Relaxed point defects in Mn2CoSn3 (Cmmm)

Each is one defect in a periodic cell, named by the atoms that it adds and removes. Nearby atoms may have rearranged, and its site needn't be the most stable one. Unless it was free, the lattice is the bulk crystal's, which may come from another functional.

One interstitial H atom (Co6HMn12Sn18, net moment 48.6 μB), relaxed in r2SCAN with the lattice free:
37
Lattice="0 0 -9.0476 0 -9.259 0 -8.3175 4.6295 4.5238" pbc="T T T"
Sn -2.74 -6.202 -6.787
Sn -2.74 -3.116 -6.787
Mn -1.352 -6.967 -4.519
Sn -5.515 -4.659 -4.537
Co -2.74 -4.659 -4.546
Mn -4.128 -2.351 -4.519
Mn -1.352 -2.351 -4.519
Mn -6.898 -2.344 -4.525
Sn -8.282 -0.029 -4.513
Co -5.515 -0.029 -4.509
Mn -6.898 2.285 -4.525
Mn -4.128 2.292 -4.519
Co -8.282 4.6 -4.541
Sn -2.74 -0.029 -4.201
Sn -2.74 -6.161 -2.263
Sn -2.74 -3.157 -2.263
Sn -8.309 -3.139 -2.263
Sn -5.535 -1.581 -2.263
H -2.74 -0.029 -2.263
Sn -5.535 1.522 -2.263
Sn -8.309 3.08 -2.263
Sn -2.74 -0.029 -0.325
Mn -1.352 -6.967 -0.007
Sn -5.515 -4.659 0.011
Co -2.74 -4.659 0.019
Mn -4.128 -2.351 -0.007
Mn -1.352 -2.351 -0.007
Mn -6.898 -2.344 -0.001
Sn -8.282 -0.029 -0.014
Co -5.515 -0.029 -0.017
Mn -6.898 2.285 -0.001
Mn -4.128 2.292 -0.007
Co -8.282 4.6 0.015
Sn -8.262 -3.107 2.261
Sn -5.488 -1.549 2.261
Sn -5.488 1.491 2.261
Sn -8.262 3.048 2.261
